Relaxed crystal structures

PtAu2CrO6 (Cmmm), relaxed in r2SCAN+U:
{"group": "Cmmm", "cell": {"a": 6.005, "b": 7.245, "c": 6.458}, "sites": [["Pt", "2a", 0, 0, 0], ["Au", "4h", 0.246, 0, 0.5], ["Cr", "2b", 0.5, 0, 0], ["O", "4i", 0, 0.2623, 0], ["O", "8o", 0.2553, 0, 0.1956]]}

PtAu2CrO6 (Cccm), relaxed in r2SCAN+U:
{"group": "Cccm", "cell": {"a": 7.32, "b": 10.624, "c": 5.993}, "sites": [["Pt", "4e", 0.25, 0.25, 0], ["Cr", "4f", 0.25, 0.75, 0], ["Au", "4a", 0, 0, 0.25], ["Au", "4d", 0, 0.5, 0], ["O", "16m", 0.1983, 0.1314, 0.2546], ["O", "8l", -0.003, 0.3139, 0]]}

PtAu2CrO6 (Cmcm), relaxed in r2SCAN+U:
{"group": "Cmcm", "cell": {"a": 13.021, "b": 7.955, "c": 6.206}, "sites": [["Pt", "4a", 0, 0, 0], ["Cr", "4c", 0, 0.3725, 0.25], ["O", "8f", 0, 0.2454, 0.0384], ["O", "8g", 0.0957, -0.033, 0.25], ["O", "8g", 0.1016, 0.4969, 0.25], ["Au", "8g", 0.2526, 0.4886, 0.25]]}

PtAu2CrO6 (Pn-3), relaxed in r2SCAN+U:
{"group": "Pn-3", "origin": 2, "cell": {"a": 7.595}, "sites": [["Au", "2a", 0.25, 0.25, 0.25], ["Au", "6d", 0.25, 0.75, 0.75], ["Pt", "4b", 0, 0, 0], ["Cr", "4c", 0.5, 0.5, 0.5], ["O", "24h", 0.251, 0.5567, 0.4293]]}

PtAu2CrO6 (P2), relaxed in r2SCAN+U:
{"group": "P2", "cell": {"a": 6.419, "b": 6.081, "c": 6.364, "beta": 99.43}, "sites": [["Pt", "1a", 0, 0, 0], ["Cr", "1a", 0, 0.5071, 0], ["Pt", "1c", 0.5, 0.2508, 0], ["Cr", "1c", 0.5, 0.7519, 0], ["Au", "1b", 0, 0.255, 0.5], ["Au", "1b", 0, 0.7511, 0.5], ["Au", "1d", 0.5, 0.0031, 0.5], ["Au", "1d", 0.5, 0.499, 0.5], ["O", "2e", 0.1928, 0.2587, 0.0021], ["O", "2e", 0.1988, 0.7466, 0.0031], ["O", "2e", 0.0679, 0.0024, 0.3173], ["O", "2e", 0.0596, 0.5035, 0.3139], ["O", "2e", 0.5436, 0.9943, 0.1984], ["O", "2e", 0.542, 0.5081, 0.1983]]}

PtAu2CrO6 (Pc), relaxed in r2SCAN+U:
{"group": "Pc", "cell": {"a": 6.087, "b": 12.623, "c": 6.393, "beta": 89.98}, "sites": [["Pt", "2a", 0, 0.1268, 0], ["Cr", "2a", 0.5075, 0.1238, -0.001], ["Pt", "2a", 0.2531, 0.1248, 0.4999], ["Cr", "2a", 0.75, 0.1262, 0.4993], ["O", "2a", 0.26, 0.1274, 0.1918], ["O", "2a", 0.2587, 0.1266, 0.8085], ["O", "2a", 0.7457, 0.1288, 0.1985], ["O", "2a", 0.747, 0.1276, 0.8026], ["O", "2a", 0.9938, 0.0286, 0.4964], ["O", "2a", 0.5114, 0.0278, 0.4999], ["O", "2a", 0.0023, 0.2847, 0.0223], ["O", "2a", 0.504, 0.2815, 0.0057], ["O", "2a", 0.9962, 0.2229, 0.5087], ["O", "2a", 0.507, 0.225, 0.5117], ["Au", "2a", 0.2544, 0.3752, 0.9251], ["Au", "2a", 0.752, 0.3758, 0.9253], ["Au", "2a", 0.0048, 0.3756, 0.4317], ["Au", "2a", 0.5002, 0.376, 0.4237], ["O", "2a", 0.0038, 0.4718, 0.8436], ["O", "2a", 0.5027, 0.4711, 0.8346]]}

PtAu2CrO6 (P2/m), relaxed in r2SCAN+U:
{"group": "P2/m", "cell": {"a": 6.415, "b": 3.035, "c": 6.343, "beta": 102.82}, "sites": [["Cr", "1a", 0, 0, 0], ["Pt", "1e", 0.5, 0.5, 0], ["Au", "1f", 0, 0.5, 0.5], ["Au", "1g", 0.5, 0, 0.5], ["O", "2n", 0.1943, 0.5, 0.0159], ["O", "2m", 0.0609, 0, 0.3181], ["O", "2m", 0.5739, 0, 0.2089]]}

PtAu2CrO6 (P2/m), relaxed in r2SCAN+U:
{"group": "P2/m", "cell": {"a": 6.46, "b": 3.01, "c": 6.433, "beta": 110.94}, "sites": [["Pt", "1e", 0.5, 0.5, 0], ["Cr", "1f", 0, 0.5, 0.5], ["Au", "1a", 0, 0, 0], ["Au", "1h", 0.5, 0.5, 0.5], ["O", "2m", 0.3331, 0, 0.076], ["O", "2m", 0.0554, 0, 0.3277], ["O", "2n", 0.3095, 0.5, 0.6809]]}

PtAu2CrO6 (Imma), relaxed in r2SCAN+U:
{"group": "Imma", "cell": {"a": 6.003, "b": 7.286, "c": 10.653}, "sites": [["Pt", "4a", 0, 0, 0], ["Cr", "4b", 0, 0, 0.5], ["Au", "4c", 0.25, 0.25, 0.25], ["Au", "4e", 0, 0.25, 0.7418], ["O", "4e", 0, 0.25, 0.9275], ["O", "4e", 0, 0.25, 0.5562], ["O", "16j", 0.2535, 0.0514, 0.1186]]}

PtAu2CrO6 (P41), relaxed in r2SCAN+U:
{"group": "P4_1", "cell": {"a": 13.305, "c": 6.052}, "sites": [["Pt", "4a", 0.0302, 0.1684, 0], ["Cr", "4a", 0.0273, 0.1664, 0.4964], ["Cr", "4a", 0.3342, 0.5261, -0.0008], ["Pt", "4a", 0.3311, 0.5239, 0.495], ["O", "4a", 0.1544, 0.2535, -0.0011], ["O", "4a", 0.1472, 0.2572, 0.4982], ["O", "4a", -0.0935, 0.0865, -0.0089], ["O", "4a", -0.0915, 0.0852, 0.507], ["O", "4a", -0.0196, 0.2506, 0.2533], ["O", "4a", -0.0191, 0.2491, 0.7438], ["O", "4a", 0.2082, 0.4445, -0.0009], ["O", "4a", 0.2017, 0.4474, 0.4974], ["O", "4a", 0.4494, 0.6124, -0.0119], ["O", "4a", 0.4482, 0.6146, 0.5035], ["O", "4a", 0.2788, 0.605, 0.2416], ["O", "4a", 0.2764, 0.5997, 0.7537], ["Au", "4a", 0.1768, 0.3509, 0.2484], ["Au", "4a", 0.1773, 0.3509, 0.7485], ["Au", "4a", -0.1453, 0.3298, 0.245], ["Au", "4a", -0.1461, 0.327, 0.7503]]}

PtAu2CrO6 (Pc), relaxed in r2SCAN+U:
{"group": "Pn", "cell": {"a": 6.096, "b": 25.27, "c": 6.393, "beta": 90.02}, "sites": [["Pt", "2a", 0, 0.1885, 0], ["Cr", "2a", 0.508, 0.1872, -0.0004], ["Pt", "2a", 0.2505, 0.1879, 0.5003], ["Cr", "2a", 0.7553, 0.1878, 0.4996], ["Pt", "2a", 0.4991, 0.0626, 0.5], ["Cr", "2a", 0.0077, 0.0629, 0.5002], ["Pt", "2a", 0.7491, 0.0626, 0.0002], ["Cr", "2a", 0.2573, 0.0625, 0.0003], ["O", "2a", 0.2593, 0.1898, 0.1921], ["O", "2a", 0.2585, 0.1894, 0.8088], ["O", "2a", 0.7471, 0.1888, 0.1978], ["O", "2a", 0.7472, 0.1882, 0.8038], ["O", "2a", 0.9965, 0.1387, 0.4994], ["O", "2a", 0.5083, 0.1398, 0.4991], ["O", "2a", 0.003, 0.2674, 0.0215], ["O", "2a", 0.5054, 0.2661, 0.0073], ["O", "2a", 0.9963, 0.2374, 0.5126], ["O", "2a", 0.5086, 0.2369, 0.5095], ["O", "2a", 0.7581, 0.0627, 0.3086], ["O", "2a", 0.758, 0.0627, 0.6917], ["O", "2a", 0.2467, 0.0626, 0.3042], ["O", "2a", 0.247, 0.0627, 0.696], ["O", "2a", 0.4964, 0.1115, 0.0008], ["O", "2a", 0.0081, 0.1109, -0.0007], ["O", "2a", 0.4972, 0.013, 0.0002], ["O", "2a", 0.0081, 0.0148, -0.0001], ["Au", "2a", 0.2554, 0.3126, 0.9259], ["Au", "2a", 0.7531, 0.3129, 0.9254], ["Au", "2a", 0.0044, 0.3131, 0.4298], ["Au", "2a", 0.5013, 0.3127, 0.427], ["O", "2a", 0.0049, 0.3605, 0.8421], ["O", "2a", 0.5037, 0.3606, 0.8373], ["O", "2a", 0.0035, 0.3892, 0.3382], ["O", "2a", 0.503, 0.3891, 0.3376], ["Au", "2a", 0.2534, 0.4374, 0.4192], ["Au", "2a", 0.7533, 0.4373, 0.419], ["Au", "2a", 0.0044, 0.4375, 0.9204], ["Au", "2a", 0.5034, 0.4375, 0.9192], ["O", "2a", 0.0031, 0.4855, 0.5008], ["O", "2a", 0.5036, 0.4854, 0.5007]]}

AuO (Pbam), relaxed in r2SCAN+U:
{"group": "Pbam", "cell": {"a": 7.031, "b": 6.142, "c": 3.058}, "sites": [["Au", "2b", 0, 0, 0.5], ["Au", "2c", 0, 0.5, 0], ["O", "4g", 0.0892, 0.1887, 0]]}

PtAu2CrO6 (P21/c), relaxed in r2SCAN+U:
{"group": "P2_1/c", "cell": {"a": 6.061, "b": 11.033, "c": 15.605, "beta": 101.33}, "sites": [["Pt", "4e", 0.0764, 0.0009, 0.1488], ["Pt", "4e", 0.2509, 0.7043, 0.5008], ["Au", "4e", 0.0833, 0.1422, 0.6726], ["Au", "4e", 0.0857, 0.6422, 0.1722], ["Au", "4e", 0.4147, 0.1411, 0.3286], ["Au", "4e", 0.4102, 0.6454, 0.8266], ["Cr", "4e", 0.2536, 0.2023, 0.0012], ["Cr", "4e", 0.4299, 0.0038, 0.8534], ["O", "4e", 0.0198, 0.6211, 0.5548], ["O", "4e", 0.0335, 0.2113, 0.5533], ["O", "4e", 0.1223, 0.1285, 0.2417], ["O", "4e", 0.1524, 0.0843, 0.7963], ["O", "4e", 0.2053, 0.169, 0.4105], ["O", "4e", 0.2108, 0.587, 0.4032], ["O", "4e", 0.2917, 0.6581, 0.0865], ["O", "4e", 0.309, 0.0835, 0.0941], ["O", "4e", 0.3545, 0.591, 0.7021], ["O", "4e", 0.3789, 0.6133, 0.255], ["O", "4e", 0.465, 0.1218, 0.9425], ["O", "4e", 0.4787, 0.7068, 0.948]]}
